Relaxed point defects in ZnMoO4 (P-1)

Each is one defect in a periodic cell, named by the atoms that it adds and removes. Nearby atoms may have rearranged, and its site needn't be the most stable one. Unless it was free, the lattice is the bulk crystal's, which may come from another functional.

One interstitial H atom (HMo12O48Zn12, charge -1), loosely relaxed in r2SCAN:
73
Lattice="-5.1471 -8.2396 -0.0003 -4.1528 1.6767 -9.1001 8.7619 -8.0463 -0.0199" pbc="T T T"
H -2.469 -6.68 -9.109
O -0.074 -4.181 -8.457
O 0.003 -10.151 -8.38
O -7.003 -7.39 -8.447
O 0.056 -7.401 -8.436
O -1.749 -1.894 -8.385
O -6.957 -4.281 -8.324
Zn 1.996 -4.098 -8.259
Zn -4.931 -4.08 -8.215
O -1.083 -12.679 -7.776
O -2.95 -4.339 -7.813
Zn -3.089 -6.489 -7.708
Mo 0.38 -11.637 -7.585
Mo -1.435 -3.428 -7.638
O -4.998 -5.923 -7.061
Mo -6.542 -6.822 -6.887
Mo 0.39 -6.764 -6.867
O 1.853 -5.705 -6.93
O -3.239 -10.859 -6.832
O -5.117 -2.636 -6.752
O -3.093 -8.025 -6.454
Zn 3.809 -5.922 -6.454
O 3.861 -7.85 -6.423
O -1.069 -5.877 -6.33
O 0.789 -13.962 -6.211
O 0.705 -11.269 -5.866
O -6.241 -8.215 -5.895
O -1.067 -3.15 -5.893
O 0.713 -8.099 -5.79
Mo -3.027 -9.576 -5.656
Mo 3.902 -9.414 -5.6
O -1.474 -9.721 -4.866
O -3.29 -1.539 -4.833
O 3.722 -5 -4.667
Zn -1.267 -1.613 -4.664
Zn 0.542 -9.736 -4.607
O -3.215 -4.892 -4.589
Zn -1.193 -4.836 -4.55
Zn 0.724 -12.993 -4.412
O -4.317 -9.638 -4.378
O 2.723 -13.011 -4.256
O 2.645 -9.463 -4.304
O 0.875 -4.922 -4.219
O -1.3 -6.525 -3.376
Mo -4.488 -5.12 -3.409
Mo 2.415 -5.042 -3.409
O 0.459 -11.472 -3.162
O 5.674 -6.374 -3.183
O -1.225 -3.328 -3.158
O -1.335 -0.599 -2.889
O 0.487 -8.732 -2.812
O -4.392 -6.734 -2.664
Zn -4.373 -8.643 -2.627
O 2.474 -6.591 -2.568
Zn 2.52 -8.529 -2.432
Mo -0.979 -7.808 -2.255
O 2.6 -3.741 -2.25
O 4.441 -11.951 -2.17
Mo 6.003 -7.764 -2.195
O -2.413 -8.884 -2.148
O 4.499 -8.739 -2.119
Mo 0.853 -11.183 -1.44
Mo -0.928 -2.928 -1.449
O 2.363 -10.218 -1.337
O 0.527 -1.868 -1.277
Zn -2.588 -10.501 -0.805
Zn 4.366 -10.478 -0.804
O 1.214 -12.689 -0.664
O 6.406 -10.257 -0.743
O -0.656 -7.109 -0.714
O -0.507 -10.429 -0.624
O 6.438 -7.208 -0.622
O -0.557 -4.382 -0.587

One interstitial H atom (HMo12O48Zn12, atomic moments summing to 0.9 μB), loosely relaxed in r2SCAN:
73
Lattice="-5.1471 -8.2396 -0.0003 -4.1528 1.6767 -9.1001 8.7619 -8.0463 -0.0199" pbc="T T T"
O -0.013 -10.161 -8.484
O -6.95 -7.422 -8.461
O -0.047 -7.347 -8.483
O -1.777 -2.022 -8.519
O -6.963 -4.284 -8.394
O 0.002 -4.223 -8.431
Zn -4.905 -4.133 -8.267
Zn 2.052 -4.119 -8.337
O -1.076 -12.723 -7.856
O -2.879 -4.525 -7.82
Mo 0.367 -11.644 -7.677
Mo -1.404 -3.496 -7.681
O 1.863 -5.84 -6.954
O -3.138 -10.927 -6.918
Mo -6.556 -6.837 -6.888
Mo 0.352 -6.801 -6.898
O -5.085 -5.809 -6.944
O -5.012 -2.716 -6.802
O -3.055 -7.946 -6.526
O 3.929 -7.913 -6.546
Zn -3.135 -6.024 -6.496
Zn 3.833 -5.984 -6.543
O 0.764 -14.001 -6.233
O -1.043 -5.844 -6.235
O -1.072 -3.127 -5.961
O 0.678 -11.283 -5.947
O -6.222 -8.207 -5.884
O 0.577 -8.205 -5.888
Mo -3.046 -9.571 -5.821
Mo 3.968 -9.453 -5.683
O -3.244 -1.55 -4.876
O -3.192 -5.071 -4.708
O 3.741 -5.045 -4.744
Zn -1.183 -1.607 -4.676
O -1.568 -9.929 -4.572
Zn 0.533 -9.786 -4.645
Zn 0.73 -12.989 -4.465
Zn -1.096 -4.819 -4.462
O -4.28 -9.61 -4.41
O 2.671 -9.455 -4.416
O 2.743 -13.043 -4.229
O 0.93 -4.937 -4.245
H -1.852 -10.391 -3.745
Mo 2.479 -5.036 -3.459
Mo -4.468 -5.152 -3.423
O 0.549 -11.447 -3.215
O -1.268 -6.433 -3.21
O 5.697 -6.371 -3.242
O -1.233 -3.312 -3.185
O 0.518 -8.693 -2.889
O -1.297 -0.59 -2.892
Zn -4.323 -8.664 -2.67
Zn 2.591 -8.512 -2.617
O -4.408 -6.721 -2.618
O 2.538 -6.551 -2.546
O 2.713 -3.617 -2.437
O 4.5 -11.916 -2.273
O 4.538 -8.76 -2.186
Mo -0.909 -7.797 -2.2
Mo 6.028 -7.756 -2.248
O -2.378 -8.831 -2.112
Mo 0.905 -11.129 -1.479
Mo -0.918 -2.946 -1.46
O 2.357 -10.071 -1.326
O 0.553 -1.909 -1.3
Zn 4.375 -10.439 -0.851
Zn -2.582 -10.515 -0.817
O 1.289 -12.631 -0.717
O -0.506 -10.438 -0.707
O 6.423 -10.28 -0.736
O 6.427 -7.199 -0.665
O -0.493 -7.225 -0.631
O -0.551 -4.427 -0.641

One interstitial H atom (HMo30O120Zn30, charge +1), loosely relaxed in r2SCAN:
181
Lattice="0.9943 9.9164 -9.0999 11.1073 -1.58 9.0903 11.5635 -6.2728 -9.1299" pbc="T T T"
O 11.845 2.106 -15.669
Zn 11.789 4.032 -15.695
Mo 11.895 0.559 -14.817
O 13.444 0.417 -14.033
O 11.684 4.943 -13.875
O 8.885 5.074 -13.358
Mo 10.438 4.961 -12.584
O 13.637 3.667 -12.336
O 6.693 6.693 -12.309
O 15.401 1.394 -12.029
Zn 17.489 1.549 -11.76
Zn 10.549 1.496 -11.728
O 17.441 3.488 -11.748
O 10.489 3.467 -11.644
O 12.444 -1.904 -11.388
O 12.492 1.27 -11.285
Mo 13.976 2.285 -11.34
Mo 15.782 -1.002 -10.587
Mo 7.026 7.027 -10.578
O 10.307 -0.047 -10.423
O 17.245 0.046 -10.431
Zn 12.328 -0.421 -9.973
Zn 3.556 7.608 -9.93
O 14.372 -0.281 -9.833
O 7.423 2.738 -9.752
O 14.382 2.843 -9.76
O 7.399 5.538 -9.785
O 5.623 7.745 -9.823
O 10.322 6.289 -8.566
O 12.125 -1.793 -8.469
O 19.072 -1.71 -8.48
O 12.073 0.993 -8.482
O 19.05 1.105 -8.497
O 3.383 6.22 -8.46
O 3.348 9.04 -8.48
O 13.894 -4.002 -8.443
O 5.15 3.992 -8.391
O 12.097 4.09 -8.424
Zn 15.967 -3.873 -8.315
Zn 7.192 4.15 -8.293
Zn 14.148 4.245 -8.288
O 10.995 -4.306 -7.838
O 9.212 3.786 -7.832
O 16.156 3.889 -7.809
Mo 12.488 -3.29 -7.684
Mo 3.739 4.73 -7.656
Mo 10.684 4.829 -7.702
O 7.062 2.427 -6.954
O 20.927 2.712 -6.995
Mo 14.308 -6.575 -6.935
O 15.847 -2.414 -6.862
Mo 5.558 1.435 -6.89
Mo 12.462 1.538 -6.898
Mo 19.455 1.675 -6.924
O 13.959 2.525 -6.943
O 7.07 5.622 -6.866
O 13.991 5.724 -6.873
O 8.798 -2.426 -6.847
O 15.992 0.433 -6.536
Zn 8.984 2.313 -6.465
Zn 15.929 2.365 -6.511
O 12.866 -5.677 -6.268
O 9.225 0.324 -6.263
O 4.126 2.315 -6.203
O 11.047 2.475 -6.238
O 18.014 2.551 -6.241
O 19.789 -2.866 -5.955
O 11.002 5.198 -5.979
O 12.816 -2.959 -5.948
O 5.91 0.043 -5.908
O 12.692 0.133 -5.89
O 19.805 0.305 -5.923
O 4.06 5.068 -5.925
O 4.068 8.243 -5.896
Mo 16.071 -1.123 -5.711
Mo 7.27 6.917 -5.706
Mo 9.06 -1.276 -5.595
O 17.623 -1.258 -4.934
O 8.819 6.773 -4.92
O 17.674 -4.802 -4.743
Zn 5.609 -1.547 -4.658
Zn 12.774 -1.458 -4.661
Zn 19.641 -1.332 -4.689
O 1.951 3.138 -4.713
O 8.91 3.259 -4.697
O 15.855 3.332 -4.732
Zn 3.892 6.612 -4.665
Zn 10.831 6.712 -4.689
O 10.602 -1.749 -4.609
Zn 12.855 -4.664 -4.496
Zn 19.782 -4.547 -4.492
Zn 4.048 3.406 -4.455
Zn 11.025 3.525 -4.468
Zn 17.954 3.576 -4.476
O 7.773 -1.318 -4.403
O 14.798 -1.164 -4.413
O 21.732 -1.043 -4.432
O 5.996 6.863 -4.418
O 14.855 -4.705 -4.248
O 6.075 3.342 -4.227
O 13.032 3.437 -4.232
H 10.41 -2.304 -3.801
Mo 16.402 -4.861 -3.456
Mo 7.616 3.207 -3.428
Mo 14.58 3.281 -3.445
O 19.589 -6.177 -3.266
O 12.672 -3.135 -3.214
O 19.621 -3.017 -3.208
O 3.879 1.775 -3.223
O 10.858 1.889 -3.231
O 17.787 1.971 -3.233
O 3.887 4.935 -3.187
O 10.842 5.036 -3.205
O 5.656 -0.487 -2.911
O 12.605 -0.387 -2.923
O 19.586 -0.27 -2.924
O 10.794 7.752 -2.922
Zn 14.713 -0.215 -2.613
O 7.669 1.648 -2.595
O 14.634 1.716 -2.627
O 9.708 -3.485 -2.526
Zn 7.687 -0.262 -2.518
O 16.612 -3.58 -2.285
O 7.812 4.499 -2.276
O 14.796 4.569 -2.286
O 2.74 -0.629 -2.173
O 9.68 -0.501 -2.223
O 16.667 -0.443 -2.18
Mo 4.209 0.399 -2.225
Mo 11.178 0.511 -2.233
Mo 18.136 0.592 -2.239
O 7.881 7.607 -2.18
Mo 9.356 8.63 -2.245
Mo 12.998 -2.789 -1.476
Mo 19.956 -2.682 -1.48
Mo 11.175 5.361 -1.471
O 7.509 -1.843 -1.327
O 14.459 -1.741 -1.319
O 12.645 6.405 -1.312
Zn 9.519 -2.192 -0.858
O 11.574 -2.069 -0.755
Zn 16.492 -2.121 -0.848
Zn 7.703 5.948 -0.822
O 20.335 -7.001 -0.695
O 13.355 -4.272 -0.665
O 20.326 -4.166 -0.662
O 18.549 -1.963 -0.719
O 11.574 1.062 -0.653
O 4.588 3.78 -0.658
O 11.546 3.869 -0.674
O 9.766 6.074 -0.716
O 4.611 0.965 -0.65
O 16.254 -3.493 0.636
O 9.293 -0.772 0.592
O 16.255 -0.7 0.623
O 18.047 -5.678 0.677
Zn 20.09 -5.593 0.735
O 9.286 2.357 0.68
Zn 11.344 2.497 0.813
O 6.416 2.024 1.287
O 13.375 2.111 1.28
Mo 16.63 -4.98 1.435
Mo 7.882 3.072 1.446
O 4.216 0.725 2.144
O 11.166 0.816 2.134
Mo 9.69 -0.208 2.175
O 11.223 3.946 2.263
O 6.221 -1.434 2.578
O 13.162 -1.336 2.564
Zn 6.174 0.505 2.599
Zn 13.126 0.603 2.592
O 8.26 0.676 2.868
O 16.974 -4.638 3.163
O 10.025 -1.59 3.167
Mo 13.203 -2.898 3.383
O 14.748 -3.051 4.179
O 11.938 -2.949 4.674
O 10.232 1.653 4.884
Mo 11.782 1.503 5.666
Zn 11.882 -1.999 6.475
O 11.839 -0.062 6.48

One interstitial Cu atom (CuMo12O48Zn12, net moment 1 μB), relaxed in r2SCAN with the lattice free:
73
Lattice="5.1455 8.2284 0.0041 4.1405 -1.6632 9.1459 19.0817 8.4018 -0.0507" pbc="T T T"
O 7.622 4.538 0.483
O 14.454 7.49 0.537
O 7.48 7.392 0.624
O 19.679 12.887 0.611
O 2.352 2.259 0.721
O 14.503 10.474 0.679
Zn 4.425 2.403 0.831
Zn 16.531 10.715 0.801
O 18.545 10.371 1.255
O 11.497 10.335 1.412
Mo 20.03 11.395 1.42
Mo 7.893 3.131 1.499
Mo 14.865 8.035 2.134
O 16.364 9.044 2.113
O 4.181 3.914 2.24
Mo 7.87 7.937 2.216
O 9.349 8.943 2.179
O 16.372 12.201 2.239
O 11.363 6.829 2.567
Zn 11.334 8.769 2.598
Zn 18.31 8.845 2.551
O 23.542 15.145 2.572
O 13.434 8.858 2.881
O 20.382 9.021 2.856
O 15.221 6.635 3.103
O 8.185 6.542 3.205
O 20.336 11.732 3.158
O 8.263 3.342 3.284
Mo 11.443 5.27 3.391
Mo 23.541 13.567 3.367
O 6.009 4.935 4.187
O 13.005 5.132 4.166
O 6.118 1.438 4.424
Zn 8.048 4.914 4.432
Zn 15.006 5.065 4.385
O 18.222 9.773 4.377
Zn 13.368 9.964 4.631
Zn 20.387 10.061 4.611
O 10.184 5.21 4.69
O 22.258 13.521 4.656
O 15.419 9.77 4.884
O 22.383 10.013 4.873
Mo 4.849 1.418 5.711
Mo 16.967 9.749 5.659
O 20.196 8.419 5.836
O 13.214 8.361 5.921
O 20.149 11.568 5.892
O 8.084 3.222 5.968
O 8.014 5.965 6.183
O 14.994 6.109 6.168
Zn 17.064 6.165 6.426
O 4.866 -0.153 6.523
Zn 10.114 6.143 6.474
O 17.076 8.162 6.607
O 11.973 2.901 6.694
Mo 20.537 7.033 6.835
O 24.16 11.102 6.831
O 19.033 6.036 6.891
Mo 13.558 6.973 6.902
O 12.07 5.962 6.951
Mo 20.49 11.909 7.618
Mo 8.398 3.606 7.681
O 9.868 4.656 7.807
O 16.842 4.687 7.762
Cu 17.921 8.403 8.21
Zn 11.879 4.323 8.3
O 13.95 4.451 8.345
Zn 24.02 12.585 8.266
O 20.94 7.612 8.412
O 20.804 10.414 8.44
O 26.062 12.757 8.354
O 8.757 2.129 8.513
O 13.969 7.537 8.483
